Relaxed structures: C2/c Ba2ZnO3(001) on P4mm PbTiO3(100)

2 cells of Ba2ZnO3(001) on 4 of PbTiO3(100), with [100] along [011]; the film is strained by +2.2% and −4.1% in the plane and +0.9% along its normal. The learned potential PET-MAD placed the film on the substrate, for up to three pairs of terminations. DFT then relaxed up to 6 Å on each side of the interface, with the rest of the substrate held and the rest of the film rigid, and the same atoms of each slab alone.

The strained slab of C2/c Ba2ZnO3(001) alone (24 Ba, 36 O and 12 Zn atoms), relaxed in r2SCAN+rVV10:
72
Lattice="3.8953 4.1329 0 -7.7907 8.2659 0 0 0 32" pbc="T T F"
O 1.634 4.537 7.139
O -4.209 6.603 7.14
Ba -0.115 2.773 7.458
Ba -2.062 8.971 7.46
O -1.559 4.614 8.316
O -3.507 10.813 8.316
Zn 2.768 3.792 8.5
Zn -3.075 5.858 8.5
Ba 0.424 6.228 8.523
Ba -5.421 8.295 8.522
O -1.073 1.38 9.625
O -3.022 7.579 9.626
O 1.593 2.689 9.664
O -4.25 4.753 9.664
Zn 0.53 1.497 10.765
Zn -1.418 7.696 10.765
Ba -1.795 3.924 10.92
Ba -3.743 10.123 10.92
O -0.244 6.135 11.134
O -6.087 8.202 11.133
Ba 1.684 4.418 11.869
Ba -4.16 6.484 11.869
O -0.202 2.338 12.415
O -2.149 8.537 12.415
O -2.656 4.754 13.24
O -4.604 10.953 13.24
Ba -0.63 6.777 13.769
Ba -6.473 8.843 13.769
O 1.306 5.07 14.514
O -4.537 7.136 14.514
Ba -1.066 3.162 14.761
Ba -3.014 9.361 14.761
Zn 2.453 3.519 14.88
Zn -3.39 5.585 14.88
O 1.354 2.319 15.944
O -0.594 8.519 15.944
O -1.774 5.721 16.016
O -3.722 11.92 16.016
Zn 0.236 1.19 17.079
Zn -1.711 7.389 17.079
Ba 0.615 4.971 17.22
Ba -5.228 7.037 17.22
O -1.267 2.39 17.467
O -3.215 8.589 17.467
Ba -2.814 4.463 18.21
Ba -4.762 10.662 18.21
O -0.806 6.729 18.721
O -6.649 8.796 18.721
O 1.333 3.954 19.575
O -4.51 6.021 19.575
Ba -0.551 2.05 20.103
Ba -2.498 8.25 20.103
O -2.144 4.109 20.828
O -4.092 10.309 20.828
Ba -0.109 5.693 21.04
Ba -5.952 7.76 21.04
Zn 2.216 3.303 21.244
Zn -3.627 5.369 21.244
O 2.288 4.979 22.295
O -3.555 7.045 22.295
O 1.097 2.235 22.419
O -0.85 8.434 22.419
Ba -2.307 3.354 23.429
Ba -4.255 9.553 23.429
Zn 0.045 0.962 23.515
Zn -1.902 7.162 23.515
O -0.804 5.54 23.664
O -6.647 7.606 23.664
Ba 1.008 4.02 24.54
Ba -4.835 6.087 24.54
O -0.705 2.097 24.866
O -2.653 8.297 24.866

The interface (24 Ba, 96 O, 20 Pb, 20 Ti and 12 Zn atoms), relaxed in r2SCAN+rVV10:
172
Lattice="3.8953 4.1329 0 -7.7907 8.2659 0 0 0 51.2" pbc="T T F"
O 0.003 2.51 6.867
O -3.892 6.643 6.867
O 0.003 6.643 6.867
O -3.892 10.776 6.867
O -1.947 4.601 6.978
O 1.948 4.601 6.978
O -5.842 8.734 6.978
O -1.947 8.734 6.978
Ti -1.95 2.236 7.056
Ti 1.946 2.236 7.056
Ti -5.845 6.369 7.056
Ti -1.95 6.369 7.056
Pb 0 0.076 8.721
Pb -3.896 4.209 8.721
Pb 0 4.209 8.721
Pb -3.896 8.342 8.721
O -1.948 2.512 8.866
O 1.948 2.512 8.866
O -5.843 6.645 8.866
O -1.948 6.645 8.866
O 0.001 2.549 10.829
O -1.949 4.594 10.831
O 1.946 4.594 10.831
O -3.894 6.682 10.829
O 0.001 6.682 10.829
O -5.845 8.727 10.831
O -1.949 8.727 10.831
O -3.894 10.815 10.829
Ti -1.954 2.227 10.851
Ti 1.941 2.227 10.851
Ti -5.849 6.36 10.851
Ti -1.954 6.36 10.851
Pb 0 0.016 12.765
O -1.948 2.542 12.765
O 1.948 2.542 12.765
Pb -3.895 4.149 12.765
Pb 0 4.149 12.765
O -5.843 6.676 12.765
O -1.948 6.676 12.765
Pb -3.895 8.282 12.765
Ti -1.948 2.231 14.712
Ti 1.948 2.231 14.712
O 0 2.542 14.712
O -1.948 4.576 14.712
O 1.948 4.576 14.712
Ti -5.843 6.364 14.712
Ti -1.948 6.364 14.712
O -3.895 6.676 14.712
O 0 6.676 14.712
O -5.843 8.709 14.712
O -1.948 8.709 14.712
O -3.895 10.808 14.712
Pb 0 0.016 16.66
O -1.948 2.542 16.66
O 1.948 2.542 16.66
Pb -3.895 4.149 16.66
Pb 0 4.149 16.66
O -5.843 6.676 16.66
O -1.948 6.676 16.66
Pb -3.895 8.282 16.66
Ti -1.948 2.231 18.608
Ti 1.948 2.231 18.608
O 0 2.542 18.608
O -1.948 4.576 18.608
O 1.948 4.576 18.608
Ti -5.843 6.364 18.608
Ti -1.948 6.364 18.608
O -3.895 6.676 18.608
O 0 6.676 18.608
O -5.843 8.709 18.608
O -1.948 8.709 18.608
O -3.895 10.808 18.608
O -1.98 2.534 20.53
O 1.948 2.556 20.548
Pb 0.032 4.15 20.498
Pb -3.89 8.244 20.537
Pb -7.696 8.322 20.497
O -5.843 6.718 20.55
O -1.973 6.66 20.55
Pb 0.007 8.215 20.552
O -1.944 4.464 22.408
O -3.846 10.937 22.44
Ti 2.143 2.383 22.499
O 0.01 2.558 22.527
O 1.842 4.58 22.531
Ti -1.966 6.221 22.485
O -3.925 6.627 22.486
O -0.079 6.625 22.531
Ti -1.897 2.303 22.588
Ti -5.871 6.341 22.603
O -2.116 8.688 22.596
O -5.705 8.82 22.629
Pb 0.288 4.171 24.195
Pb -3.783 8.031 24.294
O -2.014 2.595 24.393
O 1.921 2.588 24.442
O -2.053 6.464 24.424
O -5.878 6.731 24.434
Pb -0.229 7.878 24.579
Pb -7.145 8.877 24.57
O -0.021 6.867 26.64
O -5.999 8.829 26.56
Ba -4.082 10.6 26.762
Ba -1.956 4.681 26.901
O -0.583 2.745 27.79
O -2.67 8.774 27.776
Ba 1.407 5.226 27.896
Zn 0.843 1.421 28.028
Ba -4.645 7.162 27.972
Zn -1.097 7.656 28.032
O 2.08 2.492 29.102
O -3.829 4.687 29.097
O -1.094 5.933 29.117
O -6.976 7.962 29.075
Zn 3.102 3.713 30.202
Zn -2.732 5.824 30.225
Ba -0.372 3.432 30.361
Ba -2.425 9.553 30.371
O 1.947 5.288 30.542
O -3.932 7.353 30.596
Ba 0.036 7.038 31.317
Ba -5.863 9.061 31.319
O -2.011 4.959 31.862
O -3.959 11.158 31.862
O 0.444 2.542 32.687
O -1.504 8.742 32.687
Ba 2.312 4.653 33.215
Ba -3.531 6.719 33.215
O 0.376 6.359 33.961
O -5.467 8.426 33.961
Ba -1.147 4.134 34.208
Ba -3.095 10.334 34.208
Zn 1.177 1.711 34.327
Zn -0.771 7.91 34.327
O 2.276 2.91 35.391
O -3.567 4.977 35.391
O -0.439 1.575 35.463
O -2.387 7.775 35.463
Zn 3.394 4.04 36.525
Zn -2.449 6.106 36.525
Ba 1.067 6.458 36.667
Ba -4.776 8.525 36.667
O -0.946 4.907 36.913
O -2.893 11.106 36.913
Ba 0.601 2.833 37.657
Ba -1.347 9.033 37.657
O 2.489 4.7 38.167
O -3.354 6.766 38.167
O 0.35 7.475 39.022
O -5.493 9.541 39.022
Ba -1.662 5.246 39.55
Ba -3.61 11.445 39.55
O -0.069 3.187 40.275
O -2.016 9.386 40.275
Ba 1.791 5.736 40.486
Ba -4.052 7.802 40.486
Zn 1.414 1.927 40.691
Zn -0.533 8.126 40.691
O -0.606 6.451 41.742
O -6.449 8.517 41.742
O 2.533 2.995 41.865
O -3.31 5.061 41.865
Ba 0.094 3.943 42.876
Ba -1.853 10.142 42.876
Zn 3.585 4.267 42.962
Zn -2.258 6.334 42.962
O -1.409 1.757 43.111
O -3.357 7.956 43.111
Ba 0.675 7.409 43.986
Ba -5.168 9.475 43.986
O -1.508 5.199 44.313
O -3.455 11.398 44.313
